Relaxed surfaces of VS2 (P63/mmc)

Miller indices refer to the conventional cell with roughly a = 3.2 Å, c = 12.1 Å. A slab's termination, or an adsorbate's site, needn't be the most stable one. Unless it was free, the lattice is the bulk crystal's, which may come from another functional.

A (0001) slab (4 S and 2 V atoms), relaxed in r2SCAN+rVV10:
6
Lattice="3.1742 0 0 -1.5871 2.749 0 0 0 23.619" pbc="T T F"
S 0 1.833 7.279
V 1.587 0.916 8.761
S 0 1.833 10.242
S 1.587 0.916 13.378
V 0 1.833 14.858
S 1.587 0.916 16.339
